Relaxed structures from a DFT study of an O vacancy near the interface of SiO2 on Si3N4

They can include metastable forms and reference structures, such as a clean host or a free molecule. Learned potentials proposed many of the starting structures, and made any amorphous part.

A periodic cell (H22N162O149Si194, charge +1, net moment 1 μB), relaxed in HSE06:
527
Lattice="11.3 11.3 0 -11.3 11.3 0 0.0291 0.0511 25.4063" pbc="T T T"
O 6.293 10.178 0.14
Si 6.841 8.653 0.241
O -5.022 10.128 0.151
N 1.741 6.512 0.297
Si -4.428 8.62 0.26
Si 3.201 9.763 0.301
O -0.831 10.621 0.346
O -2.312 17.206 0.341
N 1.764 17.819 0.311
O -2.346 5.945 0.416
Si -8.076 9.739 0.365
O 10.474 10.585 0.38
N -0.611 19.185 0.416
N -0.612 7.901 0.458
Si -1.724 2.132 0.632
O -0.18 2.659 0.579
O 4.918 5.917 0.72
Si -1.688 13.56 0.699
N -7.099 8.374 0.816
N 4.177 8.408 0.821
O 4.984 17.234 0.807
Si 1.134 1.725 0.894
N 1.659 9.312 0.871
O -0.24 14.261 0.947
N 1.676 20.587 0.908
Si -5.24 16.109 1.026
Si 3.363 3.822 1.079
N -7.519 11.147 1.121
N 3.767 11.174 1.086
Si 1.129 13.338 1.063
Si 6.098 16.105 1.135
O -8.799 13.76 1.248
N -2.934 3.076 1.33
Si -5.788 10.908 1.304
Si 5.498 10.945 1.286
N -3.026 14.414 1.266
Si 3.457 15.146 1.333
Si -1.302 6.638 1.435
Si -1.317 17.919 1.394
N -6.312 14.802 1.546
N -5.053 12.353 1.582
N 6.261 12.37 1.631
O 2.536 13.858 1.673
N -4.665 7.965 1.846
N 6.601 7.981 1.816
N 5.059 14.834 1.764
Si 1.504 6.107 1.906
Si -0.704 11.15 1.908
N 9.229 12.123 1.869
N -2.065 12.197 1.855
Si 1.503 17.457 1.947
N -0.118 5.481 1.972
Si 10.587 11.102 1.961
N -0.112 16.827 1.979
Si -3.562 12.928 2.066
Si 7.77 12.902 2.122
N 2.67 4.885 2.219
N 0.658 12.2 2.22
N 0.661 0.846 2.252
N 2.681 16.284 2.324
Si -6.255 8.42 2.394
Si 5.02 8.454 2.378
N -4.26 16.595 2.383
N -4.185 5.28 2.453
Si 1.293 9.203 2.567
Si -5.851 13.499 2.624
Si 1.304 20.497 2.608
Si 5.507 13.474 2.744
Si -3.243 3.896 2.816
N -6.09 10.062 2.823
N 5.2 10.089 2.799
Si -3.312 15.223 2.768
N -2.145 7.116 2.924
N -0.326 9.783 2.86
Si -7.545 11.024 2.903
Si 3.743 11.04 2.884
Si -3.94 18.224 2.931
N -2.182 18.398 2.875
N -0.329 21.034 2.892
Si -3.898 6.922 2.976
N 1.465 7.532 3.026
H -1.038 9.07 2.967
H -1.028 20.306 2.984
N 1.471 18.845 3.074
Si -0.308 4.611 3.449
N -4.311 13.905 3.359
N 7.069 13.868 3.427
Si -0.347 15.924 3.43
H 3.579 6.961 3.471
N -8.915 10.184 3.532
N 2.376 10.187 3.507
H 3.612 18.203 3.475
N -7.042 12.605 3.571
N 4.294 12.578 3.639
N 0.897 3.409 3.679
N -6.894 7.484 3.692
N 4.391 7.517 3.681
N 0.852 14.736 3.729
N -1.846 15.162 3.701
Si 0.709 1.692 3.823
N -1.795 3.848 3.758
Si 2.407 4.228 3.77
Si 0.692 13.005 3.832
Si 2.356 15.552 3.842
H -1.562 1.902 4.128
H -1.594 13.158 4.091
N -0.834 1.286 4.453
N -0.848 12.586 4.451
Si -1.667 18.017 4.516
N 2.44 5.664 4.641
N -0.126 5.985 4.629
Si -1.636 6.708 4.553
N -4.478 7.378 4.591
N 6.809 7.381 4.556
N -0.159 17.302 4.617
Si 1.356 6.907 4.679
N 2.404 16.973 4.729
Si 1.328 18.217 4.724
N 3.439 3.528 4.945
N -9.342 12.445 4.904
N 1.946 12.446 4.897
N 3.407 14.83 4.983
N -2.862 5.554 5.119
Si 5.231 7.214 5.146
Si -9.413 10.724 5.117
Si 1.884 10.719 5.095
Si -7.778 13.168 5.083
Si 3.507 13.169 5.108
N -2.884 16.857 5.093
Si -6.062 7.199 5.167
H -3.931 13.779 5.191
H 7.417 13.771 5.22
Si -2.292 15.319 5.431
Si -2.264 4.024 5.473
N 0.32 10.41 5.671
N 0.32 21.72 5.682
Si -1.022 11.604 5.78
Si 10.281 11.618 5.791
N -2.052 19.083 5.826
Si 3.3 4.989 5.908
Si -3.515 6.847 5.931
N -2.029 7.767 5.86
N -3.257 14.007 5.929
Si -3.532 18.153 5.903
N 4.855 5.671 5.995
N 8.07 14.013 5.973
Si 3.297 16.289 5.957
N 4.86 16.957 6.017
N 1.875 7.678 6.17
N -8.235 10.14 6.245
N 3.065 10.144 6.231
N 1.845 18.996 6.21
N -2.381 10.672 6.269
N 8.92 10.684 6.275
H -0.469 16.289 6.343
H -0.433 4.992 6.38
H -5.753 10.659 6.414
H 5.547 10.678 6.409
N 5.064 8.282 6.538
N -6.246 8.269 6.554
N -1.143 15.59 6.628
N -1.122 4.307 6.666
N -7.116 12.831 6.652
N 4.167 12.838 6.679
Si -7.954 8.52 6.798
Si 3.355 8.522 6.776
Si -2.004 9.08 6.899
Si -2.011 20.383 6.886
Si -7.021 11.13 6.963
Si 4.275 11.133 6.963
N -0.577 0.854 7.331
N 2.269 5.157 7.319
N -0.571 12.147 7.315
N -4.307 6.551 7.397
Si 0.352 10.637 7.378
N 2.274 16.468 7.369
Si -5.521 16.573 7.409
Si 5.785 16.567 7.432
N -4.311 17.857 7.376
Si 0.344 21.94 7.39
Si -3.834 13.786 7.531
Si 7.469 13.789 7.562
N -5.237 14.847 7.623
Si 1.833 6.783 7.709
N -3.612 9.156 7.732
N 7.693 9.162 7.732
Si -3.326 10.891 7.738
N 6.061 14.841 7.65
Si 1.822 18.091 7.742
Si 6.323 8.139 7.837
Si 7.982 10.897 7.75
Si -4.981 8.133 7.85
N -0.538 9.28 7.95
N -4.508 12.166 7.898
N 6.795 12.169 7.915
N -0.548 20.579 7.951
N -9.675 11.509 8.144
N 1.63 11.506 8.136
Si -6.617 13.845 8.058
Si 4.674 13.845 8.086
Si -1.051 15.09 8.225
N 0.588 3.157 8.274
Si -1.045 3.794 8.257
N 3.165 7.683 8.299
N 0.584 14.456 8.257
N 3.158 18.989 8.324
Si 0.53 1.496 8.422
Si 0.532 12.792 8.407
N -2.374 2.719 8.52
N -2.376 14.007 8.488
Si 1.967 4.064 8.601
Si 1.954 15.361 8.628
N 4.215 10.842 8.688
N -7.089 10.851 8.69
N 4.894 5.543 8.828
N -8.03 14.381 8.845
N 4.897 16.842 8.847
N 0.594 6.944 8.917
N 3.264 14.387 8.88
N 0.582 18.252 8.944
N -2.428 11.161 9.175
N 8.876 11.168 9.19
Si -5.636 11.671 9.222
Si 5.662 11.667 9.231
Si 0.254 8.596 9.292
Si 0.238 19.905 9.305
Si 4.299 7.019 9.423
N 5.619 8.149 9.448
Si -8.708 10.976 9.431
Si 2.596 10.966 9.424
Si 4.293 18.316 9.437
N -5.691 8.15 9.459
N -1.066 4.859 9.597
Si -1.891 12.755 9.572
Si 9.407 12.762 9.594
N -1.078 16.153 9.572
H -6.03 16.284 9.584
H 5.272 16.287 9.606
N -6.197 13.164 9.679
N 5.091 13.154 9.702
N 1.705 9.54 9.855
N 1.69 20.855 9.866
N -0.212 1.274 9.984
N -0.209 12.563 9.965
N 1.737 4.839 10.136
H -1.939 16.155 10.097
H -1.906 4.834 10.155
Si 0.268 5.74 10.19
N 1.708 16.127 10.161
Si 0.244 17.035 10.199
N 6.468 10.647 10.295
N -4.835 10.65 10.287
Si -7.723 13.606 10.385
Si 3.564 13.593 10.412
Si -3.247 11.174 10.667
Si 8.052 11.178 10.679
N -8.885 12.309 10.659
N 2.411 12.288 10.659
Si -5.435 9.142 10.838
Si 5.883 9.131 10.834
N -0.374 8.67 10.886
N -0.39 19.986 10.899
N 3.884 6.499 11.02
H -2.482 7.03 11.033
N -2.847 12.868 10.976
N 8.441 12.873 10.993
N 3.865 17.791 11.03
H -2.497 18.347 11.057
Si 2.952 5.029 11.327
Si 2.931 16.317 11.346
Si 0.66 0.869 11.381
Si 0.661 12.151 11.363
Si 1.195 9.202 11.456
Si 1.18 20.517 11.466
N -7.566 14.802 11.659
N 3.669 14.768 11.711
N -0.106 6.248 11.828
Si -1.309 7.528 11.763
N -0.129 17.547 11.836
Si -1.316 18.84 11.779
O -4.25 8.732 11.906
O 7.065 8.734 11.913
N -6.83 9.178 11.911
N 4.494 9.162 11.908
N -2.584 10.739 12.213
N 8.719 10.747 12.226
Si -7.533 7.639 12.311
Si 3.794 7.627 12.315
N -10.333 10.686 12.278
N 0.966 10.667 12.264
N 2.066 8.011 12.395
N 2.04 19.31 12.39
Si -2.192 12.448 12.479
Si 9.093 12.457 12.498
N -0.517 1.585 12.621
N -0.493 12.881 12.594
O 2.258 5.413 12.76
O 2.24 16.711 12.775
Si 1.178 6.612 12.919
O -5.589 16.047 12.924
O 5.592 16.037 12.941
Si 1.161 17.91 12.925
Si -3.847 9.917 12.988
Si 7.459 9.923 12.995
N -5.192 11.042 13.023
N 6.113 11.053 13.035
Si -6.67 14.836 13.174
N -1.682 8.153 13.314
Si 4.634 10.232 13.302
Si -6.683 10.251 13.311
Si 4.528 14.821 13.257
N -1.658 19.467 13.338
H -1.11 8.964 13.52
O -8.029 11.142 13.53
O 3.289 11.115 13.503
O -5.81 13.529 13.491
H -1.1 20.295 13.518
O 5.437 13.539 13.578
N -6.638 7.06 13.746
O -3.213 12.904 13.676
O 8.076 12.92 13.701
N 4.694 7.036 13.753
Si 1.728 10.743 13.781
Si -9.591 10.755 13.807
Si -5.29 5.962 13.91
O -3.839 6.743 13.884
Si -4.75 12.425 13.932
Si -5.242 17.259 13.939
O -3.8 18.054 13.94
O 1.36 2.958 14.015
Si 6.532 12.441 13.953
Si 0.159 1.893 14.139
Si 0.129 13.172 14.139
O 1.178 14.388 14.23
O 0.849 6.891 14.494
Si -2.879 7.928 14.515
O -7.577 15.014 14.539
O 0.859 18.174 14.51
Si -2.847 19.251 14.549
N -3.718 9.43 14.642
N 7.595 9.443 14.649
O 0.965 11.869 14.612
O 3.602 14.994 14.625
O 1.535 9.433 14.675
O -10.423 11.827 14.661
O 1.556 20.714 14.658
N 4.87 9.533 14.881
N -6.445 9.559 14.894
Si -6.767 7.93 15.232
Si 4.542 7.906 15.24
O -1.03 13.421 15.214
O -0.861 2.398 15.276
Si 2.346 3.269 15.272
O -5.1 5.167 15.322
Si 1.552 8.023 15.437
Si 2.247 14.577 15.446
O -5.076 16.47 15.363
Si 1.557 19.315 15.441
O -4.893 11.83 15.451
O 6.41 11.831 15.467
Si -4.999 10.19 15.621
Si 6.3 10.19 15.605
O 3.067 7.624 15.81
O 3.072 18.929 15.84
O -2.176 7.738 15.958
O -2.148 19.094 16
O 1.633 4.447 16.159
O -8.858 13.209 16.209
O -5.622 7.432 16.296
O 2.405 13.167 16.294
O 5.63 7.393 16.357
O 1.554 15.678 16.476
Si -4.952 5.997 16.695
O -0.776 5.767 16.831
Si -1.037 13.267 16.813
Si -4.948 17.279 16.756
Si -0.886 2.202 16.883
O 0.85 8.221 16.872
O -0.797 17.095 16.87
O 0.824 19.56 16.855
Si -1.98 6.768 17.233
O -5.119 9.967 17.238
O 6.15 9.961 17.213
O -2.538 12.866 17.183
O 8.883 13.24 17.249
O 0.103 0.997 17.285
Si 0.483 4.825 17.279
O -3.461 6.081 17.331
Si -9.587 12.227 17.328
O 0.085 12.215 17.293
Si -1.97 18.124 17.279
O -9.317 10.601 17.426
Si 1.691 12.161 17.41
Si 0.23 15.967 17.412
O -3.458 17.46 17.387
O 2 10.539 17.54
O -0.664 14.644 17.536
O -0.294 3.462 17.692
O 5.429 16.523 17.732
O -5.772 16.431 17.824
Si 1.22 20.596 18.042
Si 1.258 9.192 18.116
O 4.576 14.195 18.35
O -6.593 14.06 18.428
O 6.981 11.998 18.537
Si -5.43 10.74 18.633
Si 5.899 10.832 18.555
Si -3.314 13.077 18.57
Si 7.966 13.239 18.558
O -1.61 7.473 18.661
O -4.449 11.986 18.728
O -9.005 12.859 18.705
O -4.008 14.54 18.653
O 7.15 14.623 18.664
Si 5.686 15.306 18.736
O -1.568 18.85 18.708
O -0.195 21.061 18.7
O -0.155 9.637 18.77
O -6.894 11.418 18.794
O 4.477 11.569 18.759
O 2.254 12.831 18.779
Si -5.488 15.185 18.796
O 0.599 16.418 18.908
Si -7.455 12.898 19.145
Si 3.818 13 19.137
O 2.118 8.273 19.189
O 2.063 19.745 19.165
Si -1.287 8.795 19.565
Si -1.239 20.197 19.574
O -2.236 12.767 19.721
O -2.704 9.531 19.783
O 8.932 12.966 19.821
O 8.64 9.561 19.908
O -5.22 9.796 19.946
O 6.089 9.884 19.862
O 5.571 16.029 20.162
O -5.625 15.806 20.272
O 3.707 6.331 20.425
O 3.768 18.061 20.435
Si 2.435 7.356 20.509
Si 0.714 16.318 20.509
Si 2.385 18.905 20.521
O -7.441 13.302 20.71
O 3.935 13.487 20.675
O 1.846 15.191 20.748
O 1.156 6.362 20.832
Si -3.884 9.78 20.876
Si 7.348 9.816 20.864
O 1.229 17.825 20.938
O 1.796 3.765 21.074
O -0.682 8.722 21.085
O -0.484 20.24 21.081
Si 4.766 16.993 21.164
Si 4.775 5.409 21.253
Si -2.323 12.263 21.252
Si 8.84 12.343 21.293
O -0.666 15.862 21.285
O -3.605 11.268 21.516
O 7.613 11.298 21.533
Si 3.124 14.59 21.531
O -1.04 11.359 21.607
O 10.185 11.472 21.581
Si 0.947 5.008 21.705
O 2.796 8.38 21.723
Si -8.214 14.305 21.699
O 2.567 20.087 21.671
O -0.576 4.429 21.825
O -5.482 6.514 22.034
O -3.952 8.627 22.025
O 7.16 8.65 21.964
O -2.346 13.689 22.03
O 3.953 15.893 22.038
O 5.741 6.389 22.083
Si -0.448 9.958 22.142
O 4.036 4.248 22.173
O 8.867 13.657 22.234
Si -0.539 21.42 22.187
O 1.131 10.279 22.346
Si -1.281 14.851 22.444
O -10.25 10.793 22.704
Si -1.246 3.305 22.798
O -8.767 13.232 22.817
O 2.637 13.772 22.808
Si -4.418 7.329 22.915
Si 6.756 7.356 22.884
Si 2.172 9.207 22.958
O -0.03 14.004 22.99
O -0.05 2.207 23.131
Si -9.158 9.432 23.058
O 1.464 5.325 23.212
O -3.193 6.313 23.309
O -3.219 17.803 23.269
Si 1.208 1.254 23.388
O -1.162 9.496 23.513
O -1.226 20.885 23.515
Si 1.387 14.253 23.679
O -2.005 15.63 23.668
O 1.218 8.205 23.804
O 1.443 15.934 23.754
O 1.175 19.693 23.809
O -1.927 4.112 24.029
O 3.673 6.71 23.966
O 3.657 17.891 24.012
O 3.211 9.83 24.051
O -8.055 9.932 24.102
Si 2.467 5.705 24.408
N -5.149 7.75 24.412
N 6.102 7.81 24.396
Si -2.991 16.667 24.418
Si -2.97 5.264 24.546
Si 2.532 16.822 24.579
H 9.232 12.919 24.742
H -1.767 13.113 24.737
O -9.921 12.203 24.927
O 1.479 13.206 24.909
O 3.092 4.323 24.963
O -4.411 16.087 24.983
O -4.402 4.704 25.089
Si -6.582 7.17 25.141
Si 4.686 7.226 25.134
Si -1.357 9.304 25.099
Si -1.379 20.594 25.119
O 3.351 15.568 25.192
O -2.873 8.914 25.335
O 8.412 8.898 25.338
Si 1.034 8.045 25.395
Si 1.044 19.348 25.401
